Relaxed structures: Rb2Li2TeSe

A uniaxial stress strained Rb2Li2TeSe along [001]. Positive strain is tensile. Indices refer to the conventional cell of the ordered crystal (Imma). The atoms and the rest of the lattice relaxed, so that the only stress is the imposed one.

Rb2Li2TeSe (Imma), relaxed in r2SCAN (our DFT code):
{"group": "Imma", "cell": {"a": 6.773, "b": 6.813, "c": 15.465}, "sites": [["Li", "8g", 0.25, 0.0197, 0.25], ["Rb", "4e", 0, 0.25, 0.083], ["Rb", "4e", 0, 0.25, 0.5802], ["Se", "4e", 0, 0.25, 0.3374], ["Te", "4e", 0, 0.25, 0.8444]]}

Rb2Li2TeSe (Imma), relaxed in LDA (GPAW):
{"group": "Imma", "cell": {"a": 6.577, "b": 6.615, "c": 14.978}, "sites": [["Li", "8g", 0.25, 0.0193, 0.25], ["Rb", "4e", 0, 0.25, 0.4177], ["Rb", "4e", 0, 0.25, 0.921], ["Se", "4e", 0, 0.25, 0.16], ["Te", "4e", 0, 0.25, 0.6555]]}

Rb2Li2TeSe (Imma), relaxed in r2SCAN+D4+SOC (our DFT code):
{"group": "Imma", "cell": {"a": 6.747, "b": 6.788, "c": 15.399}, "sites": [["Li", "8g", 0.25, 0.0195, 0.75], ["Rb", "4e", 0, 0.25, 0.0794], ["Rb", "4e", 0, 0.25, 0.5827], ["Se", "4e", 0, 0.25, 0.8378], ["Te", "4e", 0, 0.25, 0.3444]]}

Rb2Li2TeSe (Imma), relaxed in mBEEF (VASP):
{"group": "Imma", "cell": {"a": 6.758, "b": 6.8, "c": 15.516}, "sites": [["Li", "8g", 0.25, 0.0245, 0.25], ["Rb", "4e", 0, 0.25, 0.4175], ["Rb", "4e", 0, 0.25, 0.9175], ["Se", "4e", 0, 0.25, 0.1646], ["Te", "4e", 0, 0.25, 0.6574]]}

Rb2Li2TeSe (Imma), -1% uniaxial strain along [001], relaxed in r2SCAN (our DFT code):
{"group": "Imma", "cell": {"a": 6.789, "b": 6.831, "c": 15.31}, "sites": [["Li", "8g", 0.25, 0.0196, 0.75], ["Rb", "4e", 0, 0.25, 0.0798], ["Rb", "4e", 0, 0.25, 0.5834], ["Se", "4e", 0, 0.25, 0.8374], ["Te", "4e", 0, 0.25, 0.3443]]}

Rb2Li2TeSe (Imma), -1% uniaxial strain along [001], relaxed in PBEsol (our DFT code):
{"group": "Imma", "cell": {"a": 6.705, "b": 6.744, "c": 15.143}, "sites": [["Li", "8g", 0.25, 0.0197, 0.75], ["Rb", "4e", 0, 0.25, 0.0806], ["Rb", "4e", 0, 0.25, 0.5831], ["Se", "4e", 0, 0.25, 0.8384], ["Te", "4e", 0, 0.25, 0.344]]}

Rb2Li2TeSe (Imma), -1% uniaxial strain along [001], relaxed in mBEEF (VASP):
{"group": "Imma", "cell": {"a": 6.771, "b": 6.82, "c": 15.363}, "sites": [["Li", "8g", 0.25, 0.0244, 0.25], ["Rb", "4e", 0, 0.25, 0.0828], ["Rb", "4e", 0, 0.25, 0.582], ["Se", "4e", 0, 0.25, 0.3355], ["Te", "4e", 0, 0.25, 0.8425]]}

Rb2Li2TeSe (Imma), -1% uniaxial strain along [001], relaxed in HSE06 (our DFT code):
{"group": "Imma", "cell": {"a": 6.778, "b": 6.818, "c": 15.349}, "sites": [["Li", "8g", 0.25, 0.0204, 0.25], ["Rb", "4e", 0, 0.25, 0.0835], ["Rb", "4e", 0, 0.25, 0.5818], ["Se", "4e", 0, 0.25, 0.3368], ["Te", "4e", 0, 0.25, 0.8437]]}

Rb2Li2TeSe (Imma), +1% uniaxial strain along [001], relaxed in r2SCAN (our DFT code):
{"group": "Imma", "cell": {"a": 6.757, "b": 6.795, "c": 15.62}, "sites": [["Li", "8g", 0.25, 0.0199, 0.75], ["Rb", "4e", 0, 0.25, 0.0806], ["Rb", "4e", 0, 0.25, 0.5826], ["Se", "4e", 0, 0.25, 0.8373], ["Te", "4e", 0, 0.25, 0.3444]]}

Rb2Li2TeSe (Imma), +1% uniaxial strain along [001], relaxed in PBEsol (our DFT code):
{"group": "Imma", "cell": {"a": 6.672, "b": 6.707, "c": 15.449}, "sites": [["Li", "8g", 0.25, 0.0199, 0.25], ["Rb", "4e", 0, 0.25, 0.0824], ["Rb", "4e", 0, 0.25, 0.5815], ["Se", "4e", 0, 0.25, 0.3383], ["Te", "4e", 0, 0.25, 0.8441]]}

Rb2Li2TeSe (Imma), +1% uniaxial strain along [001], relaxed in mBEEF (VASP):
{"group": "Imma", "cell": {"a": 6.744, "b": 6.781, "c": 15.673}, "sites": [["Li", "8g", 0.25, 0.0249, 0.75], ["Rb", "4e", 0, 0.25, 0.0832], ["Rb", "4e", 0, 0.25, 0.5822], ["Se", "4e", 0, 0.25, 0.8351], ["Te", "4e", 0, 0.25, 0.3426]]}

Rb2Li2TeSe (Imma), +1% uniaxial strain along [001], relaxed in HSE06 (our DFT code):
{"group": "Imma", "cell": {"a": 6.748, "b": 6.783, "c": 15.659}, "sites": [["Li", "8g", 0.25, 0.0208, 0.25], ["Rb", "4e", 0, 0.25, 0.0829], ["Rb", "4e", 0, 0.25, 0.583], ["Se", "4e", 0, 0.25, 0.3365], ["Te", "4e", 0, 0.25, 0.8438]]}

Rb2Li2TeSe (Imma), +2% uniaxial strain along [001], relaxed in r2SCAN (our DFT code):
{"group": "Imma", "cell": {"a": 6.742, "b": 6.778, "c": 15.774}, "sites": [["Li", "8g", 0.25, 0.0201, 0.25], ["Rb", "4e", 0, 0.25, 0.0823], ["Rb", "4e", 0, 0.25, 0.5812], ["Se", "4e", 0, 0.25, 0.3371], ["Te", "4e", 0, 0.25, 0.8444]]}

Rb2Li2TeSe (Imma), +2% uniaxial strain along [001], relaxed in PBEsol (our DFT code):
{"group": "Imma", "cell": {"a": 6.657, "b": 6.69, "c": 15.602}, "sites": [["Li", "8g", 0.25, 0.0201, 0.75], ["Rb", "4e", 0, 0.25, 0.418], ["Rb", "4e", 0, 0.25, 0.9179], ["Se", "4e", 0, 0.25, 0.6619], ["Te", "4e", 0, 0.25, 0.1559]]}

Rb2Li2TeSe (Imma), +2% uniaxial strain along [001], relaxed in LDA (GPAW):
{"group": "Imma", "cell": {"a": 6.542, "b": 6.577, "c": 15.277}, "sites": [["Li", "8g", 0.25, 0.0195, 0.75], ["Rb", "4e", 0, 0.25, 0.0793], ["Rb", "4e", 0, 0.25, 0.5813], ["Se", "4e", 0, 0.25, 0.84], ["Te", "4e", 0, 0.25, 0.3446]]}

Rb2Li2TeSe (Imma), +2% uniaxial strain along [001], relaxed in r2SCAN+D4+SOC (our DFT code):
{"group": "Imma", "cell": {"a": 6.715, "b": 6.752, "c": 15.707}, "sites": [["Li", "8g", 0.25, 0.0198, 0.25], ["Rb", "4e", 0, 0.25, 0.0819], ["Rb", "4e", 0, 0.25, 0.5801], ["Se", "4e", 0, 0.25, 0.3376], ["Te", "4e", 0, 0.25, 0.8445]]}

Rb2Li2TeSe (Imma), +2% uniaxial strain along [001], relaxed in mBEEF (VASP):
{"group": "Imma", "cell": {"a": 6.73, "b": 6.764, "c": 15.829}, "sites": [["Li", "8g", 0.25, 0.0247, 0.25], ["Rb", "4e", 0, 0.25, 0.4179], ["Rb", "4e", 0, 0.25, 0.9162], ["Se", "4e", 0, 0.25, 0.1652], ["Te", "4e", 0, 0.25, 0.6574]]}

Rb2Li2TeSe (Imma), +2% uniaxial strain along [001], relaxed in HSE06 (our DFT code):
{"group": "Imma", "cell": {"a": 6.735, "b": 6.766, "c": 15.814}, "sites": [["Li", "8g", 0.25, 0.021, 0.75], ["Rb", "4e", 0, 0.25, 0.0838], ["Rb", "4e", 0, 0.25, 0.5827], ["Se", "4e", 0, 0.25, 0.8362], ["Te", "4e", 0, 0.25, 0.3438]]}

Rb2Li2TeSe (Imma), +2% uniaxial strain along [001], other dimensions held, relaxed in r2SCAN (our DFT code):
{"group": "Imma", "cell": {"a": 6.773, "b": 6.813, "c": 15.774}, "sites": [["Li", "8g", 0.25, 0.0203, 0.75], ["Rb", "4e", 0, 0.25, 0.4182], ["Rb", "4e", 0, 0.25, 0.9172], ["Se", "4e", 0, 0.25, 0.6633], ["Te", "4e", 0, 0.25, 0.1556]]}

Rb2Li2TeSe (Imma), +2% uniaxial strain along [001], other dimensions held, relaxed in PBEsol (our DFT code):
{"group": "Imma", "cell": {"a": 6.688, "b": 6.725, "c": 15.602}, "sites": [["Li", "8g", 0.25, 0.0203, 0.75], ["Rb", "4e", 0, 0.25, 0.0827], ["Rb", "4e", 0, 0.25, 0.5826], ["Se", "4e", 0, 0.25, 0.8376], ["Te", "4e", 0, 0.25, 0.3441]]}

Rb2Li2TeSe (Imma), +2% uniaxial strain along [001], other dimensions held, relaxed in mBEEF (VASP):
{"group": "Imma", "cell": {"a": 6.757, "b": 6.799, "c": 15.829}, "sites": [["Li", "8g", 0.25, 0.0243, 0.25], ["Rb", "4e", 0, 0.25, 0.0826], ["Rb", "4e", 0, 0.25, 0.5842], ["Se", "4e", 0, 0.25, 0.3344], ["Te", "4e", 0, 0.25, 0.8428]]}

Rb2Li2TeSe (Imma), +2% uniaxial strain along [001], other dimensions held, relaxed in HSE06 (our DFT code):
{"group": "Imma", "cell": {"a": 6.763, "b": 6.8, "c": 15.814}, "sites": [["Li", "8g", 0.25, 0.0213, 0.75], ["Rb", "4e", 0, 0.25, 0.0845], ["Rb", "4e", 0, 0.25, 0.5831], ["Se", "4e", 0, 0.25, 0.8357], ["Te", "4e", 0, 0.25, 0.3437]]}
